Relaxed point defects in AlGaAu2O4 (P-3m1)

Each is one defect in a periodic cell, named by the atoms that it adds and removes. Nearby atoms may have rearranged, and its site needn't be the most stable one. Unless it was free, the lattice is the bulk crystal's, which may come from another functional.

Al in place of one O atom (Al13Au24Ga12O47, charge +2, atomic moments summing to 0.8 μB), loosely relaxed in r2SCAN:
96
Lattice="8.852 5.1107 0 0 10.2214 0 0 0 12.2806" pbc="T T T"
Al 0.025 0.053 0.035
Al 1.483 7.682 0.021
Al 7.402 12.802 0.014
O 7.428 9.365 0.711
O 1.508 4.255 0.822
O 0.03 1.718 0.891
O 4.455 4.273 0.938
O 2.968 6.813 0.95
O 5.931 6.83 0.944
O 4.432 9.375 0.928
O 2.972 11.929 0.929
O 5.917 11.942 0.929
O 7.396 4.279 0.962
O 0.015 6.797 0.956
O 1.49 9.376 0.967
Au 6.859 9.534 2.733
Au 1.807 4.276 2.857
Au 4.525 4.308 3.011
Au 2.96 6.813 3.024
Au 5.991 6.853 3.033
Au 1.422 9.335 3.031
Au 4.266 9.356 3.024
Au 2.921 11.907 3.002
Au 5.864 12.011 3.027
Au 7.416 14.496 3.02
Au 8.831 11.769 3.079
Au 0.026 1.51 3.955
Al 8.673 9.03 4.088
O 1.344 4.244 5.121
O 4.416 4.26 5.09
O 2.926 6.774 5.108
O 5.91 6.831 5.137
O 1.462 9.309 5.111
O 4.408 9.348 5.123
O 2.961 11.909 5.093
O 5.895 11.907 5.128
O 7.367 14.447 5.106
O 8.829 11.843 5.204
O 7.463 9.361 5.343
Ga 1.509 2.511 6.13
Ga 2.967 5.104 6.142
Ga 5.89 5.097 6.118
Ga 1.462 7.631 6.145
Ga 4.392 7.651 6.142
Ga 2.941 10.193 6.13
Ga 4.427 12.769 6.131
Ga 5.852 10.226 6.162
Ga 7.354 12.757 6.152
Ga 8.846 15.237 6.17
Ga 7.294 7.65 6.294
Ga 8.829 10.259 6.495
O 1.434 0.832 7.081
O 2.937 3.407 7.097
O 5.886 3.414 7.135
O 7.41 5.938 7.109
O 4.435 5.952 7.133
O 2.923 8.498 7.14
O 4.384 11.072 7.14
O 0.03 3.303 7.169
O 1.526 5.943 7.198
O 5.843 8.524 7.176
O 7.297 11.093 7.23
O 8.838 13.583 7.165
Au 0.031 3.358 9.247
Au 2.97 3.4 9.229
Au 7.384 5.942 9.25
Au 4.441 5.959 9.248
Au 1.484 11.049 9.229
Au 4.412 11.075 9.243
Au 5.903 3.42 9.254
Au 1.506 5.97 9.29
Au 0.003 8.518 9.288
Au 2.945 8.515 9.259
Au 5.88 8.511 9.264
Au 7.356 11.101 9.291
O 0.06 3.41 11.282
O 3.005 3.397 11.329
O 7.374 5.949 11.345
O 5.877 8.497 11.326
O 1.526 11.046 11.337
O 4.45 11.076 11.343
O 7.398 11.141 11.334
O 5.927 3.427 11.362
O 1.499 5.999 11.355
O 4.441 5.97 11.358
O 0.018 8.541 11.393
O 2.953 8.516 11.37
Al 0.027 5.122 12.214
Al 2.979 5.109 12.227
Al 5.927 10.222 12.189
Al 1.47 2.522 12.266
Al 5.924 5.126 12.275
Al 7.445 7.639 12.267
Al 4.442 7.669 12.277
Al 2.97 10.222 12.268
Al 4.451 12.781 12.264

Al in place of one Au atom (Al13Au23Ga12O48, charge +2), loosely relaxed in r2SCAN:
96
Lattice="8.852 5.1107 0 0 10.2214 0 0 0 12.2806" pbc="T T T"
Al 1.482 2.559 0.022
Al 4.43 2.563 0.001
Al 2.957 5.113 0.001
Al 5.907 5.118 0.005
Al 1.471 7.659 0.001
Al 4.42 7.674 0
Al 7.366 7.673 0.018
Al 0.002 10.214 0.023
Al 2.945 10.224 0.006
Al 5.891 10.224 0
Al 8.848 10.214 0.005
Al 7.378 12.77 0
O 2.948 6.811 0.946
O 4.42 9.373 0.942
O 5.902 11.93 0.946
O 8.85 11.92 0.948
O 2.946 1.709 0.956
O 1.473 4.247 0.963
O 4.43 4.263 0.951
O 7.385 4.268 0.963
O 5.905 6.82 0.955
O 1.469 9.37 0.955
O 7.373 9.365 0.953
O 0.001 1.702 1.162
Al 0.006 1.702 3.026
Au 2.883 1.701 3.03
Au 1.427 4.185 3.03
Au 4.426 4.263 3.03
Au 7.421 4.338 3.03
Au 2.942 6.799 3.03
Au 5.967 6.819 3.029
Au 7.402 9.316 3.028
Au 1.446 9.424 3.03
Au 4.423 9.371 3.03
Au 5.905 11.942 3.03
Au 8.849 11.922 3.03
O 8.851 6.815 4.884
O 2.943 1.705 5.097
O 1.469 4.249 5.091
O 4.426 4.261 5.103
O 7.381 4.269 5.09
O 2.946 6.81 5.108
O 5.905 6.815 5.097
O 1.47 9.373 5.1
O 4.421 9.371 5.112
O 7.376 9.366 5.098
O 5.901 11.93 5.108
O 8.849 11.922 5.106
Ga 1.477 2.555 6.107
Ga 4.428 2.559 6.138
Ga 2.954 5.11 6.137
Ga 5.904 5.115 6.133
Ga 1.472 7.66 6.138
Ga 4.422 7.67 6.136
Ga 7.374 7.668 6.105
Ga 0.001 10.218 6.107
Ga 2.948 10.222 6.135
Ga 5.895 10.221 6.136
Ga 8.849 10.217 6.134
Ga 7.378 12.773 6.137
O 1.449 0.867 7.099
O 0.001 3.374 7.097
O 2.949 3.406 7.132
O 5.911 3.416 7.136
O 1.473 5.948 7.137
O 4.434 5.965 7.137
O 7.405 5.978 7.096
O 2.942 8.519 7.139
O 5.904 8.515 7.133
O 4.418 11.079 7.139
O 7.376 11.064 7.137
O 8.851 13.63 7.133
Au 1.461 0.859 9.249
Au 2.948 3.408 9.246
Au 5.91 3.416 9.249
Au 1.469 5.95 9.249
Au 4.431 5.966 9.248
Au 7.391 5.972 9.247
Au 0 8.519 9.246
Au 2.943 8.521 9.249
Au 5.904 8.519 9.245
Au 8.85 8.502 9.247
Au 4.418 11.077 9.249
Au 7.377 11.064 9.248
O 1.443 0.871 11.406
O -0.001 3.369 11.405
O 2.951 3.411 11.368
O 5.913 3.42 11.368
O 1.471 5.945 11.367
O 4.436 5.969 11.366
O 7.41 5.983 11.406
O 2.937 8.522 11.364
O 5.899 8.519 11.364
O 4.415 11.083 11.365
O 7.374 11.063 11.364
O 8.848 13.627 11.368

Al in place of one Au atom (Al13Au23Ga12O48, charge +1, atomic moments summing to 0.8 μB), loosely relaxed in r2SCAN:
96
Lattice="8.852 5.1107 0 0 10.2214 0 0 0 12.2806" pbc="T T T"
Al 1.477 2.557 0.019
Al 4.427 2.559 0
Al 2.953 5.11 0
Al 5.906 5.115 0.003
Al 1.473 7.663 -0.001
Al 4.424 7.67 -0.001
Al 7.373 7.668 0.019
Al 0 10.219 0.019
Al 2.946 10.224 0.002
Al 8.85 10.215 0.002
Al 7.378 12.775 -0.001
O 2.95 1.707 0.937
O 1.474 4.254 0.938
O 4.428 4.261 0.945
O 7.38 4.261 0.937
O 2.948 6.812 0.942
O 5.9 6.818 0.938
O 1.473 9.368 0.936
O 4.422 9.372 0.937
O 7.372 9.369 0.938
O 5.901 11.928 0.941
O 8.851 11.922 0.943
O 8.851 6.814 1.115
Al 0.004 1.702 3.027
Au 2.878 1.706 3.028
Au 1.428 4.179 3.028
Au 4.426 4.262 3.031
Au 7.419 4.341 3.027
Au 0.001 6.812 3.031
Au 2.949 6.807 3.03
Au 5.972 6.811 3.028
Au 7.41 9.314 3.028
Au 1.442 9.427 3.027
Au 4.423 9.371 3.029
Au 5.9 11.933 3.03
O 8.849 6.815 4.936
O 2.947 1.704 5.113
O 1.469 4.255 5.114
O 4.424 4.261 5.109
O 7.376 4.265 5.113
O 2.947 6.813 5.11
O 5.901 6.814 5.112
O 1.473 9.371 5.113
O 4.422 9.371 5.115
O 7.375 9.37 5.113
O 5.899 11.929 5.11
O 8.849 11.924 5.112
Ga -0.001 0.004 6.11
Ga 1.471 2.553 6.111
Ga 4.424 2.558 6.137
Ga 2.95 5.11 6.137
Ga 5.902 5.114 6.138
Ga 1.472 7.665 6.138
Ga 4.425 7.669 6.136
Ga 7.378 7.665 6.109
Ga 2.948 10.222 6.138
Ga 5.898 10.22 6.137
Ga 8.849 10.219 6.139
Ga 7.377 12.777 6.137
O 1.454 0.863 7.115
O 2.947 3.406 7.139
O 5.903 3.411 7.142
O 1.473 5.959 7.142
O 4.427 5.963 7.141
O 7.397 5.975 7.114
O 2.947 8.518 7.142
O 5.904 8.516 7.139
O 8.851 8.493 7.115
O 4.423 11.075 7.142
O 7.376 11.072 7.142
O 8.851 13.632 7.139
Au 1.468 0.857 9.249
Au 2.95 3.407 9.247
Au 5.906 3.411 9.249
Au 1.471 5.956 9.249
Au 4.427 5.964 9.249
Au 7.387 5.97 9.249
Au 0.001 8.516 9.246
Au 2.949 8.518 9.248
Au 5.903 8.519 9.245
Au 8.85 8.506 9.25
Au 4.425 11.074 9.248
Au 7.377 11.07 9.248
O 1.448 0.868 11.393
O 2.952 3.409 11.362
O 5.905 3.414 11.362
O 1.472 5.955 11.361
O 4.43 5.964 11.363
O 7.404 5.979 11.392
O -0.001 8.516 11.361
O 2.946 8.519 11.36
O 5.9 8.518 11.36
O 8.851 8.486 11.392
O 4.422 11.077 11.36
O 7.376 11.069 11.362
Al 5.896 10.221 12.279

Au in place of one O atom (Al12Au25Ga12O47, charge +1), loosely relaxed in r2SCAN:
96
Lattice="8.852 5.1107 0 0 10.2214 0 0 0 12.2806" pbc="T T T"
Al 4.403 2.581 0.025
Al 2.922 5.139 0.013
Al 5.869 5.133 0.003
Al 1.461 7.691 0.031
Al 4.4 7.687 0.005
Al 2.939 10.237 0.019
Al 5.876 10.261 0.002
Al 7.347 12.815 0.033
O 0.021 1.677 0.66
O 2.914 1.727 0.94
O 1.45 4.278 0.927
O 5.879 6.84 0.905
O 4.408 9.389 0.945
O 7.333 9.447 0.888
O 4.396 4.287 0.961
O 7.365 4.312 0.952
O 2.929 6.834 0.956
O 1.457 9.399 0.952
O 5.872 11.978 0.965
O 8.832 11.962 0.962
Au 8.413 7.609 2.462
Au 2.902 1.708 3.046
Au 1.514 4.287 3.042
Au 4.423 4.263 3.047
Au 2.948 6.802 3.044
Au 5.854 6.805 3.017
Au 4.384 9.366 3.042
Au 7.413 4.312 3.056
Au 0.023 6.85 3.051
Au 1.467 9.368 3.068
Au 7.173 9.711 3.083
Au 5.843 12.058 3.055
Au 0.207 1.36 4.532
O 1.525 4.233 5.133
O 4.453 4.214 5.126
O 0.034 6.773 5.138
O 2.988 6.763 5.132
O 5.905 6.762 5.113
O 4.454 9.323 5.135
O 5.919 11.891 5.135
O 1.535 9.266 5.183
O 7.383 9.375 5.161
O 3.022 11.877 5.154
O 7.399 14.4 5.156
Ga 0.033 5.067 6.145
Ga 5.93 5.058 6.133
Ga 7.402 7.622 6.103
Ga 1.559 2.529 6.222
Ga 2.995 5.074 6.151
Ga 1.526 7.583 6.166
Ga 4.455 7.619 6.153
Ga 2.996 10.161 6.156
Ga 5.92 10.18 6.175
Ga 4.475 12.733 6.166
Ga 7.394 12.705 6.15
Ga 0.033 10.07 6.366
O 0.029 3.338 7.126
O 5.946 8.454 7.139
O 3.001 3.373 7.171
O 1.509 5.897 7.169
O 4.466 5.913 7.156
O 7.402 5.926 7.156
O 0.029 8.396 7.214
O 2.992 8.459 7.18
O 1.527 11.018 7.2
O 4.459 11.025 7.177
O 7.407 11.026 7.171
O 5.935 13.588 7.171
Au 0.005 3.41 9.218
Au 7.357 5.939 9.234
Au 5.898 8.511 9.231
Au 2.971 3.406 9.268
Au 1.482 5.949 9.272
Au 4.423 5.946 9.26
Au 0.004 8.482 9.304
Au 2.963 8.493 9.276
Au 1.52 11.048 9.262
Au 4.447 11.064 9.277
Au 7.376 11.074 9.267
Au 5.901 13.618 9.275
O 7.309 5.949 11.305
O 5.86 8.547 11.33
O 8.829 8.595 11.309
O 1.52 11.051 11.317
O 2.945 3.434 11.363
O 5.873 3.435 11.385
O 1.452 5.998 11.377
O 4.386 5.977 11.367
O 2.932 8.529 11.379
O 4.416 11.102 11.382
O 7.347 11.141 11.365
O 8.832 13.639 11.385
Al 7.339 7.686 12.131
Al 1.48 2.574 12.202
Al 8.841 15.321 12.235
Al 8.821 10.268 12.276

Au in place of one O atom (Al12Au25Ga12O47, charge -1), loosely relaxed in r2SCAN:
96
Lattice="8.852 5.1107 0 0 10.2214 0 0 0 12.2806" pbc="T T T"
Al 0.003 5.142 0.006
Al 2.942 5.12 0.024
Al 5.877 5.095 0.008
Al 1.489 7.672 0.023
Al 4.425 7.654 0.027
Al 2.977 10.208 0.003
Al 5.913 10.23 0.026
Al 4.43 12.764 0.022
Al 7.366 12.782 0.025
O 8.851 6.816 0.363
O 2.948 1.704 0.897
O 1.474 4.255 0.896
O 4.416 4.253 0.94
O 7.382 4.265 0.9
O 0.002 6.828 0.941
O 5.911 6.815 0.909
O 1.474 9.375 0.9
O 4.438 9.364 0.946
O 7.382 9.363 0.907
O 2.952 6.816 0.961
O 5.903 11.924 0.961
Au 0.064 1.688 2.371
Au 2.924 1.71 3.044
Au 1.456 4.216 3.05
Au 4.426 4.258 3.047
Au -0.001 6.815 3.046
Au 7.396 9.335 3.048
Au 1.456 9.391 3.045
Au 4.43 9.366 3.047
Au 7.405 4.301 3.052
Au 2.95 6.81 3.052
Au 5.943 6.814 3.05
Au 5.905 11.925 3.052
Au 8.833 6.815 4.704
O 4.412 4.25 5.149
O 2.946 6.811 5.138
O 4.434 9.36 5.141
O 5.898 11.924 5.138
O 8.849 11.936 5.148
O 1.487 4.297 5.183
O 5.852 6.799 5.174
O 1.499 9.333 5.173
O 7.36 9.413 5.172
O 2.99 11.918 5.174
O 7.343 14.444 5.183
Ga 1.484 7.656 6.149
Ga 4.411 7.656 6.147
Ga 2.963 10.21 6.138
Ga 5.898 10.232 6.146
Ga 8.85 10.239 6.147
Ga 4.436 12.767 6.149
Ga 2.95 5.122 6.152
Ga 5.88 5.096 6.151
Ga 7.363 12.764 6.152
Ga 1.506 2.575 6.302
Ga 7.342 7.681 6.315
Ga 8.846 15.292 6.307
O 2.973 3.417 7.184
O 0.002 3.478 7.239
O 7.31 5.919 7.243
O 1.479 5.981 7.174
O 4.407 5.955 7.175
O -0.001 8.488 7.185
O 2.964 8.506 7.169
O 5.877 8.528 7.184
O 1.532 11.038 7.227
O 4.44 11.06 7.169
O 7.371 11.085 7.174
O 5.884 13.608 7.175
Au 2.967 3.419 9.262
Au 0.003 3.484 9.258
Au 7.307 5.918 9.262
Au 1.485 5.992 9.27
Au 4.403 5.959 9.272
Au 2.968 8.504 9.267
Au 5.885 8.525 9.265
Au 1.536 11.038 9.251
Au 4.447 11.063 9.267
Au 7.369 11.092 9.271
Au 5.88 13.602 9.271
Au 8.848 13.608 9.264
O 2.976 3.422 11.343
O 7.242 5.888 11.277
O 0 8.491 11.345
O 5.879 8.532 11.349
O 8.851 8.674 11.274
O 1.607 10.999 11.27
O 1.488 6 11.374
O 4.394 5.958 11.377
O 2.977 8.495 11.374
O 4.462 11.064 11.373
O 7.367 11.105 11.377
O 5.878 13.601 11.376
Al 1.514 2.58 12.143
Al 8.851 15.289 12.147
Al 7.339 7.689 12.153

One Al vacancy (Al22Au46Ga23O92, charge -3), relaxed in r2SCAN:
183
Lattice="10.3274 -7.6661 0 0 -5.1107 12.2806 -8.852 -10.2214 0" pbc="T T T"
Al -4.436 -12.772 0.003
Al -5.962 -10.222 0.001
Al -2.951 -10.221 0.001
Al -4.435 -7.673 0.003
Al -1.475 -7.667 0.013
Al 1.474 -7.667 0.008
Al 4.427 -7.668 -0.001
Al 7.439 -7.668 -0.001
Al -2.951 -5.112 0.009
Al -0.001 -5.102 0.015
Al 2.95 -5.112 0.01
Al -1.445 -2.505 0.008
Al 1.445 -2.504 0.008
O -2.959 -13.621 0.927
O -0.016 -13.58 0.907
O 2.969 -13.581 0.907
O -4.378 -11.075 0.92
O -1.465 -11.065 0.919
O 1.477 -11.066 0.914
O 4.421 -11.069 0.915
O 7.349 -11.111 0.923
O -2.932 -8.514 0.941
O 0.005 -8.527 0.934
O 2.941 -8.527 0.926
O 5.851 -8.526 0.916
O -4.416 -5.961 0.934
O -1.471 -5.984 0.949
O 1.472 -5.987 0.948
O 4.413 -5.966 0.935
O 2.973 -3.445 0.925
O 1.476 -15.916 0.988
O -7.149 -11.203 0.998
O 8.621 -8.65 0.999
O -5.87 -8.5 0.955
O 7.346 -5.944 0.952
O -0.001 -3.445 0.968
Au -1.483 -16.182 3.026
Au 1.476 -16.159 2.994
Au -5.898 -13.64 3.021
Au -2.952 -13.629 3.024
Au -0.002 -13.617 3.002
Au 2.955 -13.617 3.003
Au 5.904 -13.626 3.031
Au -7.353 -11.088 3.005
Au -4.414 -11.076 3.014
Au -1.471 -11.069 3.024
Au 1.475 -11.07 3.021
Au 4.424 -11.072 3.021
Au 7.37 -11.083 3.02
Au -5.892 -8.514 3.029
Au -2.942 -8.517 3.037
Au 0.002 -8.52 3.041
Au 2.946 -8.524 3.032
Au 5.89 -8.524 3.012
Au 8.83 -8.533 3.007
Au -1.475 -5.97 3.047
Au 1.474 -5.973 3.046
Au 4.42 -5.966 3.032
Au -0.002 -3.419 3.044
O 0.006 -18.741 5.115
O -1.48 -16.184 5.124
O 1.475 -16.193 5.105
O 4.432 -16.185 5.125
O -5.902 -13.634 5.134
O -2.951 -13.63 5.129
O -0.001 -13.627 5.115
O 2.952 -13.627 5.116
O 5.906 -13.628 5.135
O -7.38 -11.075 5.115
O -4.419 -11.075 5.126
O -1.472 -11.07 5.134
O 1.474 -11.069 5.13
O 4.424 -11.073 5.13
O 7.377 -11.076 5.134
O -2.943 -8.517 5.14
O 0.002 -8.517 5.149
O 2.945 -8.518 5.138
O 5.898 -8.52 5.124
O -1.473 -5.964 5.148
O 1.473 -5.966 5.147
O 4.422 -5.962 5.136
O 0 -3.414 5.14
Ga -1.47 -17.892 6.123
Ga 1.476 -17.89 6.111
Ga -2.952 -15.333 6.142
Ga 0.003 -15.337 6.116
Ga 2.946 -15.337 6.117
Ga -7.378 -12.777 6.139
Ga -4.427 -12.778 6.14
Ga -1.475 -12.778 6.133
Ga 1.475 -12.779 6.124
Ga 4.426 -12.779 6.135
Ga -5.904 -10.228 6.125
Ga -2.951 -10.221 6.145
Ga 2.95 -10.221 6.147
Ga 5.903 -10.222 6.141
Ga 8.854 -10.223 6.142
Ga -4.426 -7.667 6.14
Ga 4.428 -7.668 6.138
Ga 7.38 -12.772 6.156
Ga 0.001 -10.221 6.157
Ga -1.471 -7.663 6.164
Ga 1.473 -7.663 6.164
Ga 0 -5.11 6.169
Ga 2.946 -5.108 6.157
O 1.476 -19.586 7.141
O -2.946 -17.038 7.144
O 0.003 -17.034 7.133
O 2.949 -17.035 7.133
O -1.469 -14.482 7.142
O 1.474 -14.483 7.132
O 4.419 -14.483 7.14
O -5.901 -11.923 7.146
O 2.947 -11.93 7.147
O -4.43 -9.372 7.146
O 7.378 -9.366 7.147
O -4.422 -14.48 7.156
O -2.948 -11.927 7.151
O 0.002 -11.931 7.15
O 5.895 -11.925 7.155
O 8.856 -11.925 7.166
O -1.477 -9.372 7.165
O 1.477 -9.373 7.165
O 4.426 -9.37 7.151
O -2.956 -6.815 7.155
O 0 -6.807 7.176
O 2.956 -6.816 7.156
O 1.47 -4.259 7.165
Au 1.478 -19.581 9.236
Au -2.944 -17.034 9.248
Au 0.002 -17.027 9.234
Au 2.95 -17.03 9.234
Au -1.471 -14.476 9.249
Au 1.474 -14.479 9.239
Au 4.418 -14.483 9.243
Au -4.428 -9.373 9.25
Au -7.354 -14.465 9.274
Au -4.414 -14.475 9.269
Au 7.368 -14.486 9.252
Au -5.894 -11.916 9.26
Au -2.948 -11.928 9.26
Au 0.001 -11.93 9.259
Au 2.946 -11.931 9.256
Au 5.89 -11.924 9.266
Au 8.828 -11.911 9.275
Au -1.479 -9.382 9.278
Au 1.477 -9.382 9.278
Au 4.428 -9.371 9.257
Au 7.374 -9.36 9.26
Au -0.001 -6.84 9.286
Au 2.96 -6.817 9.254
O 1.477 -19.555 11.312
O -5.87 -17.055 11.328
O -2.937 -17.034 11.345
O 0.005 -17.013 11.332
O 2.947 -17.016 11.332
O 5.892 -17.038 11.347
O 1.471 -14.473 11.346
O 4.408 -14.486 11.34
O 7.346 -14.5 11.326
O -7.145 -14.35 11.281
O 8.625 -11.797 11.283
O 0 -7.084 11.293
O -1.497 -19.555 11.356
O -4.375 -14.474 11.365
O -1.465 -14.473 11.354
O -5.873 -11.889 11.357
O -2.945 -11.931 11.366
O -0.001 -11.934 11.367
O 2.941 -11.935 11.362
O 5.855 -11.925 11.361
O -1.493 -9.418 11.373
O 1.492 -9.419 11.374
O 4.435 -9.378 11.353
Al 0.031 -20.496 12.272
Al 2.921 -20.495 12.272
Al -1.474 -17.888 12.27
Al 1.477 -17.898 12.265
Al 4.426 -17.888 12.271
Al 0.003 -15.333 12.273
Al 2.951 -15.333 12.268
Al 5.911 -15.327 12.278
Al 5.912 -10.228 12.277
